Relaxed structures from a DFT study of one Cr atom on free-standing monolayer 1T-ZrS2 with two S vacancies, one in each face and as close as they can be

They can include metastable forms and reference structures, such as a clean host or a free molecule. Learned potentials proposed many of the starting structures, and made any amorphous part.

A slab (CrS30Zr16), relaxed in r2SCAN+rVV10:
47
Lattice="14.7135 0 0 -7.3568 12.7423 0 0 0 17" pbc="T T F"
S -0.953 5.814 6.846
S -2.8 9.013 6.846
S 0.883 2.571 6.891
S 11.873 2.646 6.884
S 4.681 2.705 6.869
S 2.802 5.843 6.89
S 10.067 5.815 6.9
S 0.937 9.038 6.888
S 8.226 8.963 6.884
S -4.69 12.225 6.892
S -0.898 12.251 6.89
S 8.274 2.657 6.977
S 6.436 5.84 6.977
S 4.6 9.128 7.033
S 2.846 12.165 7.033
Zr 2.935 1.697 8.169
Zr -1.019 1.839 8.289
Zr 0.921 4.821 8.282
Zr 2.711 7.909 8.342
Zr -0.942 7.953 8.253
Zr -6.276 10.943 8.289
Zr -2.723 11.133 8.283
Zr 0.846 11.14 8.343
Zr 6.501 1.593 8.441
Zr 10.083 1.594 8.428
Zr 4.627 4.837 8.441
Zr 11.887 4.83 8.351
Zr 6.42 7.939 8.428
Zr 10.125 7.883 8.35
Zr 8.269 4.776 8.467
Zr 4.36 11.015 8.692
S 4.501 0.523 9.745
S 2.702 3.64 9.744
S -0.905 3.719 9.799
S -2.741 6.914 9.791
S 0.863 6.873 9.766
S -4.591 10.102 9.799
S -0.974 10.056 9.766
S 8.24 0.488 9.877
S 12.014 0.572 9.862
S 6.417 3.707 9.88
S 10.136 3.725 9.872
S 4.541 6.896 9.877
S 8.292 6.919 9.872
S 6.5 10.122 9.862
S 2.611 10.004 9.975
Cr 6.845 12.449 10.154

A slab (CrS30Zr16, net moment 2 μB), relaxed in r2SCAN+rVV10:
47
Lattice="14.7135 0 0 -7.3568 12.7423 0 0 0 17" pbc="T T F"
S -0.914 5.792 6.667
S 2.791 5.813 6.674
S 10.139 5.835 6.715
S 6.496 5.865 6.728
S 0.967 9.02 6.679
S 4.522 2.583 6.839
S 8.297 2.611 6.775
S 12.065 2.584 6.809
S -2.763 9.128 6.838
S 4.687 9.117 6.807
S 8.308 9.159 6.85
S -0.963 12.127 6.84
S 2.885 12.181 6.805
S 0.952 2.521 6.85
Zr 0.927 4.835 8.116
Zr 4.693 4.831 8.122
Zr -0.838 7.89 8.091
Zr 2.808 7.935 8.106
Zr 6.502 1.555 8.21
Zr 10.188 1.555 8.236
Zr 8.309 4.744 8.208
Zr 11.94 4.755 8.17
Zr -4.54 7.878 8.206
Zr 1.021 11.12 8.159
Zr 6.456 7.958 8.252
Zr 4.497 11.059 8.447
Zr -0.9 1.75 8.467
Zr 2.764 1.854 8.478
Zr -2.448 10.973 8.521
Zr 8.26 10.87 8.616
S 4.557 0.464 9.625
S 6.452 3.709 9.625
S 10.146 3.734 9.648
S -2.679 6.874 9.606
S 0.97 6.888 9.572
S 4.582 6.856 9.632
S 1 0.475 9.717
S 8.284 0.482 9.657
S -0.88 3.81 9.75
S 2.77 3.865 9.746
S 8.333 6.859 9.651
S 2.734 9.983 9.747
S 11.886 0.581 9.806
S -0.716 9.938 9.773
S -4.501 10.016 9.798
S 6.4 9.932 9.935
Cr 6.406 12.194 10.333

A slab (CrS30Zr16), relaxed in r2SCAN+rVV10:
47
Lattice="14.7135 0 0 -7.3568 12.7423 0 0 0 17" pbc="T T F"
S 1.009 2.97 6.416
S -4.429 12.216 6.558
S 11.862 2.681 6.702
S 4.723 2.784 6.656
S 8.155 2.794 6.782
S -1.012 5.984 6.79
S 2.827 5.982 6.818
S -0.903 12.2 6.919
S 6.413 5.977 7.044
S 9.997 6.002 6.962
S -2.923 9.043 6.995
S 0.933 9.087 6.96
S 4.67 9.058 7.203
S 3.049 12.186 7.3
Cr -6.559 11.944 7.365
S 8.093 9.448 7.596
Zr 2.806 1.693 7.733
Zr -0.763 2 7.786
Zr 9.871 1.79 8.099
Zr -2.808 4.922 8.217
Zr 0.953 4.95 8.15
Zr 6.353 1.623 8.332
Zr 4.54 4.784 8.332
Zr -0.96 8.053 8.319
Zr -2.823 11.225 8.335
Zr 8.215 4.886 8.448
Zr 0.896 11.192 8.424
Zr 2.649 7.9 8.485
Zr -4.62 8.016 8.594
Zr 6.314 7.814 8.778
Zr 4.498 10.789 8.859
S 6.394 12.544 8.912
S -0.905 3.64 9.537
S 2.609 3.568 9.52
S 4.336 0.702 9.58
S 8.272 0.682 9.735
S 10.159 3.663 9.694
Zr 8.091 10.726 9.74
S 6.353 3.713 9.805
S -2.729 6.846 9.843
S 0.769 6.873 9.808
S -0.961 10.162 9.791
S 4.4 6.714 9.989
S 8.281 6.829 10.067
S 2.543 10.025 10.094
S -4.298 10.081 10.193
S 6.033 9.638 10.584

A slab (CrS30Zr16, net moment 2 μB), relaxed in r2SCAN+rVV10:
47
Lattice="14.7135 0 0 -7.3568 12.7423 0 0 0 17" pbc="T T F"
S 0.876 2.932 6.475
S 4.681 2.718 6.607
S 8.156 2.704 6.848
S -1.023 5.968 6.826
S 2.853 6.014 6.765
Cr 6.661 10.77 6.791
S 11.887 2.562 6.892
S 6.512 5.94 6.95
S 0.979 9.106 6.999
S 10.077 5.964 7.062
S 4.82 9.236 7.132
S -0.922 12.065 7.073
S -2.832 9.104 7.177
S -6.398 12.601 7.343
S 8.294 9.16 7.434
S 3.115 12.217 7.386
Zr 2.782 1.847 7.791
Zr -0.812 1.779 7.994
Zr 0.967 4.948 8.063
Zr 6.32 1.565 8.335
Zr 9.822 1.741 8.266
Zr 4.65 4.846 8.251
Zr 11.906 4.79 8.355
Zr -0.836 7.94 8.382
Zr 2.836 7.991 8.396
Zr 8.215 4.828 8.483
Zr 1.08 11.158 8.523
Zr 6.444 7.836 8.684
Zr -4.572 7.941 8.738
Zr -2.497 10.985 8.745
Zr 4.666 10.949 8.992
Zr 8.007 10.947 9.309
S 4.167 0.571 9.452
S 2.655 3.597 9.472
S -0.775 3.637 9.558
S 13.495 0.097 9.839
S 8.184 0.623 9.835
S 10.151 3.649 9.839
S 6.311 3.659 9.787
S 0.977 6.823 9.759
S 4.484 6.723 9.902
S -2.633 6.782 9.921
S 8.317 6.743 10.098
S 2.68 9.949 10.113
S -0.758 10.006 10.056
S -4.5 10.112 10.181
S 6.303 9.636 10.525

A slab (CrS30Zr16), relaxed in r2SCAN+rVV10:
47
Lattice="14.7135 0 0 -7.3568 12.7423 0 0 0 17" pbc="T T F"
S 0.878 2.954 6.475
S 4.682 2.724 6.636
S 8.155 2.716 6.846
S -1.019 5.987 6.829
S 2.869 6.011 6.782
Cr 6.666 10.782 6.785
S 11.899 2.597 6.875
S 6.502 5.943 6.979
S 0.986 9.128 6.986
S 10.064 5.962 7.071
S 4.822 9.24 7.118
S -0.93 12.079 7.087
S -2.846 9.117 7.171
S 8.294 9.165 7.422
S 3.087 12.201 7.37
S -6.385 12.619 7.35
Zr 2.778 1.853 7.815
Zr -0.807 1.809 7.991
Zr 0.969 4.959 8.082
Zr 9.821 1.744 8.249
Zr 4.642 4.851 8.272
Zr 6.32 1.569 8.359
Zr -2.791 4.849 8.354
Zr -0.825 7.958 8.381
Zr 2.8 7.987 8.413
Zr 8.217 4.841 8.512
Zr 1.049 11.158 8.516
Zr 6.439 7.856 8.683
Zr -4.59 7.972 8.734
Zr -2.511 10.988 8.748
Zr 4.662 10.949 8.98
Zr 8.008 10.948 9.298
S 4.154 0.57 9.473
S 2.654 3.605 9.501
S -0.798 3.645 9.572
S 13.489 0.098 9.819
S 8.223 0.623 9.838
S 6.306 3.666 9.806
S 10.16 3.65 9.803
S 0.959 6.832 9.797
S 4.476 6.733 9.905
S -2.624 6.793 9.92
S 8.311 6.751 10.127
S -0.762 10.016 10.061
S 2.681 9.966 10.101
S -4.507 10.106 10.199
S 6.301 9.649 10.525

A slab (CrS30Zr16), relaxed in r2SCAN+rVV10:
47
Lattice="14.7135 0 0 -7.3568 12.7423 0 0 0 17" pbc="T T F"
S 0.907 2.686 6.671
S 4.688 2.744 6.81
S 11.907 2.706 6.811
S -0.939 5.866 6.813
S 2.821 5.878 6.827
S 8.289 2.685 6.927
S 10.072 5.864 6.91
S -2.814 9.036 6.895
S 0.921 9.038 6.869
S -4.723 12.177 6.918
S -0.942 12.252 6.856
S 6.476 5.911 6.971
S 4.621 9.11 7.021
S 8.255 9.098 7.009
S 2.824 12.162 6.967
Zr 2.811 1.68 8.041
Zr -0.919 1.841 8.183
Zr 0.94 4.81 8.243
Zr 10.13 1.618 8.336
Zr -2.749 4.792 8.309
Zr 4.597 4.788 8.349
Zr -0.936 7.939 8.26
Zr 2.697 7.88 8.308
Zr -2.731 11.177 8.319
Zr 0.823 11.164 8.286
Zr 6.458 1.643 8.382
Zr 8.288 4.784 8.434
Zr -4.547 7.874 8.38
Zr 6.406 7.927 8.471
Zr -6.282 10.993 8.499
Zr 4.327 11.004 8.627
S 12.158 0.536 9.615
S 4.488 0.585 9.68
S -0.948 10.092 9.748
S 8.278 0.526 9.773
S -0.893 3.732 9.802
S 2.763 3.685 9.762
S 6.42 3.713 9.835
S 10.157 3.695 9.818
S -2.72 6.92 9.809
S 0.88 6.871 9.756
S 4.539 6.918 9.843
S 6.451 10.24 9.813
S 8.293 6.911 9.874
S 2.584 10.025 9.919
S -4.54 10.117 9.893
Cr 0.945 2.248 10.329

A slab (CrS30Zr16, net moment 2 μB), relaxed in r2SCAN+rVV10:
47
Lattice="14.7135 0 0 -7.3568 12.7423 0 0 0 17" pbc="T T F"
S 0.885 2.577 6.915
S 11.865 2.646 6.886
S 4.669 2.698 6.876
S -0.953 5.821 6.866
S 2.787 5.84 6.885
S 10.06 5.81 6.88
S -2.794 9.01 6.866
S 0.923 9.03 6.9
S 8.222 8.956 6.885
S -4.685 12.224 6.915
S -0.908 12.239 6.885
S 8.262 2.653 6.988
S 6.426 5.832 6.988
S 4.589 9.116 7.043
S 2.83 12.162 7.043
Zr 2.925 1.691 8.182
Zr -1.023 1.875 8.307
Zr 0.915 4.823 8.303
Zr -0.943 7.953 8.281
Zr -6.247 10.923 8.307
Zr -2.724 11.127 8.303
Zr 10.089 1.596 8.415
Zr 4.615 4.834 8.45
Zr 11.882 4.845 8.356
Zr 2.708 7.908 8.351
Zr 6.425 7.943 8.415
Zr 10.135 7.871 8.355
Zr 0.844 11.137 8.351
Zr 6.492 1.584 8.45
Zr 8.273 4.779 8.464
Zr 4.35 11.009 8.696
S 4.512 0.531 9.754
S 2.714 3.646 9.754
S -0.904 3.736 9.835
S -2.73 6.921 9.809
S 0.872 6.883 9.777
S -4.576 10.094 9.835
S -0.962 10.06 9.777
S 8.25 0.501 9.878
S 12.01 0.572 9.851
S 6.425 3.712 9.89
S 10.134 3.725 9.863
S 4.557 6.898 9.877
S 8.291 6.917 9.863
S 6.499 10.119 9.85
S 2.619 10.009 10.003
Cr 6.849 12.451 10.134

A slab (CrS30Zr16), relaxed in r2SCAN+rVV10:
47
Lattice="14.7135 0 0 -7.3568 12.7423 0 0 0 17" pbc="T T F"
Cr 0.91 0.522 6.651
S 0.961 2.787 7.017
S 11.749 2.822 7.008
S 4.655 2.749 7.163
S 8.056 2.765 7.171
S 8.199 8.846 7.218
S -0.981 5.893 7.312
S 2.75 5.876 7.337
S 9.991 5.867 7.318
S 4.567 8.865 7.296
S -4.605 12.128 7.281
S -0.949 12.203 7.33
S 6.359 5.816 7.384
S -2.81 8.998 7.357
S 0.899 9.011 7.374
S 2.851 12.23 7.403
S 6.401 12.327 7.605
Zr -1.07 2.024 8.219
Zr 9.798 1.756 8.426
Zr 2.94 1.716 8.485
Zr 8.26 10.806 8.561
Zr 0.887 4.762 8.705
Zr 11.834 4.915 8.719
Zr 4.538 10.807 8.652
Zr 6.345 1.587 8.811
Zr 4.553 4.799 8.846
Zr 8.184 4.828 8.838
Zr 10.104 7.915 8.831
Zr -0.98 7.977 8.791
Zr -2.832 11.143 8.803
Zr 0.843 11.161 8.767
Zr 6.409 7.827 8.914
Zr 2.641 7.854 8.884
S 8.331 0.618 10.132
S -1.011 3.581 10.08
S 2.658 3.595 10.144
S 10.116 3.602 10.096
S 4.482 0.573 10.171
S -4.7 10.108 10.22
S -0.937 10.118 10.235
S 2.771 10.102 10.224
S 6.415 10.11 10.188
S 6.382 3.703 10.263
S 0.836 6.829 10.27
S -2.785 6.877 10.295
S 4.535 6.855 10.349
S 8.27 6.87 10.345

A slab (CrS30Zr16), relaxed in r2SCAN+rVV10:
47
Lattice="14.7135 0 0 -7.3568 12.7423 0 0 0 17" pbc="T T F"
S -0.928 5.862 6.655
S 2.809 5.878 6.653
S 6.511 5.901 6.733
S 10.128 5.853 6.711
S 0.961 9.029 6.737
S 0.93 2.627 6.807
S 4.575 2.632 6.776
S 8.28 2.616 6.769
S 12.04 2.627 6.779
S 2.862 12.159 6.833
S -2.771 9.129 6.906
S 4.686 9.14 6.862
S 8.352 9.143 6.917
S -0.988 12.115 6.87
Zr 0.932 4.905 8.086
Zr 4.705 4.879 8.119
Zr 6.504 1.569 8.236
Zr 10.176 1.588 8.198
Zr -2.761 4.817 8.172
Zr 8.324 4.755 8.217
Zr -0.839 7.903 8.164
Zr 2.792 7.932 8.154
Zr 0.997 11.141 8.193
Zr 2.806 1.929 8.341
Zr -4.489 7.818 8.284
Zr 6.458 7.967 8.298
Zr -0.919 1.927 8.433
Zr 4.398 11.018 8.523
Zr -2.452 10.975 8.575
Zr 8.411 10.698 8.779
S 0.942 0.397 9.373
S 4.49 0.503 9.595
S 6.443 3.721 9.629
S 10.155 3.734 9.647
S 0.986 6.915 9.618
S 8.292 0.528 9.673
S 11.95 0.607 9.72
S 2.776 3.867 9.703
S 8.326 6.84 9.693
S -2.644 6.865 9.686
S 4.592 6.856 9.666
S -0.853 3.884 9.781
S -0.712 9.965 9.832
S 2.686 9.979 9.841
S -4.405 9.909 9.991
S 6.382 9.944 9.986
Cr 6.437 12.21 10.347

A slab (CrS30Zr16), relaxed in r2SCAN+rVV10:
47
Lattice="14.7135 0 0 -7.3568 12.7423 0 0 0 17" pbc="T T F"
Cr 0.902 0.535 6.659
S 0.916 2.799 7.039
S 4.577 2.72 7.239
S 11.827 2.701 7.208
S 8.033 2.778 7.212
S 4.545 8.848 7.234
S 8.198 8.907 7.243
S -4.575 12.138 7.18
S -1.022 5.87 7.346
S 2.725 5.864 7.347
S -2.83 8.987 7.349
S -0.968 12.234 7.33
S 6.31 12.258 7.307
S 6.341 5.823 7.405
S 10.004 5.85 7.381
S 0.859 9.012 7.367
S 2.77 12.262 7.383
Zr -0.922 1.866 8.393
Zr 2.802 1.661 8.549
Zr 9.766 1.761 8.476
Zr 4.546 10.839 8.523
Zr 8.221 10.963 8.525
Zr 0.86 4.765 8.734
Zr 6.292 1.581 8.832
Zr 11.856 4.845 8.789
Zr -0.993 7.977 8.802
Zr 10.083 7.959 8.828
Zr -2.871 11.159 8.75
Zr 0.824 11.158 8.771
Zr 4.507 4.784 8.866
Zr 8.157 4.845 8.883
Zr 2.626 7.877 8.867
Zr 6.392 7.871 8.876
S 6.371 10.187 10.132
S 4.427 0.556 10.187
S 8.275 0.605 10.151
S -0.985 3.586 10.153
S 2.633 3.614 10.179
S 10.072 3.603 10.156
S -4.744 10.149 10.186
S -0.98 10.122 10.219
S 2.786 10.131 10.157
S 6.348 3.703 10.288
S -2.823 6.888 10.289
S 0.828 6.857 10.275
S 4.524 6.894 10.316
S 8.229 6.922 10.341

A slab (CrS30Zr16), relaxed in r2SCAN+rVV10:
47
Lattice="14.7135 0 0 -7.3568 12.7423 0 0 0 17" pbc="T T F"
S 0.892 2.847 6.537
S 4.705 2.691 6.686
S -0.979 5.949 6.742
S 2.907 5.966 6.718
S 11.888 2.675 6.76
S 0.99 9.076 6.841
Cr 6.687 10.844 6.889
S 8.311 2.643 6.959
S 10.067 5.907 6.978
S 6.574 5.952 6.956
S -0.95 12.114 7.011
S -2.815 9.111 7.071
S 4.855 9.268 7.106
S 2.994 12.151 7.125
S 8.355 9.147 7.304
Zr 2.793 1.898 7.931
S -6.555 12.678 7.892
Zr 0.992 4.955 8.031
Zr -0.964 1.877 8.072
Zr 4.689 4.87 8.246
Zr 6.463 1.587 8.338
Zr -2.781 4.868 8.294
Zr -0.808 7.925 8.273
Zr 2.853 8.005 8.294
Zr 1.023 11.133 8.319
Zr 10.096 1.606 8.423
Zr 8.298 4.778 8.468
Zr 6.47 7.845 8.647
Zr -4.525 7.892 8.625
Zr -2.489 10.957 8.679
Zr 4.551 11.083 8.933
Zr 8.249 10.638 9.307
S 4.238 0.527 9.474
S 2.704 3.68 9.537
S -0.757 3.731 9.583
S 12.264 0.674 9.745
S 1.005 6.858 9.684
S 8.283 0.535 9.829
S 6.37 3.667 9.793
S 10.228 3.715 9.823
S -2.558 6.808 9.866
S 4.517 6.803 9.865
S -0.716 9.991 9.942
S 2.638 9.969 9.969
S 8.336 6.754 10.055
S -4.316 9.941 10.231
S 6.269 9.87 10.463

A slab (CrS30Zr16), relaxed in r2SCAN+rVV10:
47
Lattice="14.7135 0 0 -7.3568 12.7423 0 0 0 17" pbc="T T F"
Cr 6.43 10.549 6.67
S 11.91 2.676 7.098
S 4.787 2.766 7.077
S -0.922 5.883 7.12
S 0.922 2.551 7.178
S 8.319 2.699 7.247
S 2.833 5.877 7.151
S 6.491 5.922 7.238
S 10.091 5.873 7.184
S -2.786 9.1 7.179
S 0.952 9.08 7.16
S 4.61 9.109 7.234
S 8.265 9.06 7.194
S -0.908 12.266 7.224
S 2.886 12.206 7.315
S -4.789 12.254 7.385
Zr 3.043 1.788 8.37
Zr 13.653 1.798 8.488
Zr 0.965 4.865 8.52
Zr -2.794 4.919 8.612
Zr -0.917 8.01 8.561
Zr 2.775 8.005 8.647
Zr 0.913 11.149 8.612
Zr 6.548 1.627 8.709
Zr 10.102 1.614 8.675
Zr 4.676 4.912 8.686
Zr 8.308 4.854 8.733
Zr -4.595 8.002 8.685
Zr -2.761 11.175 8.665
Zr 6.431 7.984 8.753
Zr 8.287 10.95 8.816
Zr 4.564 11.113 8.955
S 4.549 0.633 10.03
S -0.884 3.692 9.981
S 2.749 3.684 9.972
S 0.896 6.88 10.022
S 8.315 0.541 10.139
S 12.097 0.618 10.075
S 6.451 3.756 10.124
S 10.187 3.757 10.097
S -2.7 6.928 10.084
S -0.915 10.107 10.07
S 4.55 6.913 10.168
S 8.31 6.924 10.181
S 2.685 10.048 10.185
S -4.537 10.084 10.187
S 6.463 10.104 10.33

A slab (CrS30Zr16, net moment 2 μB), relaxed in r2SCAN+rVV10:
47
Lattice="14.7135 0 0 -7.3568 12.7423 0 0 0 17" pbc="T T F"
Cr 6.398 10.183 6.616
S 1.084 2.823 6.795
S 11.712 2.824 6.794
S 4.716 2.801 7.04
S 8.079 2.802 7.041
S -0.959 5.926 7.156
S 2.783 5.915 7.186
S 10.013 5.915 7.186
S 4.528 8.962 7.217
S 8.268 8.962 7.219
S 6.398 5.907 7.253
S -2.818 9.085 7.272
S 0.901 9.086 7.271
S -0.959 12.213 7.257
S -4.822 12.208 7.425
S 2.905 12.208 7.424
S 6.397 12.304 7.704
Zr -0.959 2.044 7.758
Zr 2.999 1.779 8.314
Zr 9.798 1.779 8.314
Zr 0.961 4.943 8.54
Zr 11.834 4.944 8.54
Zr 6.398 1.637 8.68
Zr 4.607 4.901 8.725
Zr 8.188 4.901 8.726
Zr -0.958 8.036 8.665
Zr -2.792 11.187 8.731
Zr 0.875 11.187 8.731
Zr 6.397 7.926 8.828
Zr 2.737 8.001 8.767
Zr 10.06 8.001 8.767
Zr 4.538 10.829 8.838
Zr 8.258 10.829 8.839
S -0.959 3.393 9.726
S 2.65 3.627 9.944
S 10.146 3.628 9.944
S 4.461 0.657 10.043
S 8.336 0.658 10.043
S 6.398 3.752 10.147
S -2.743 6.839 10.127
S 0.825 6.839 10.127
S -0.959 10.124 10.165
S 4.521 6.859 10.265
S 8.274 6.86 10.265
S -4.56 10.074 10.273
S 2.642 10.074 10.273
S 6.398 10.07 10.384
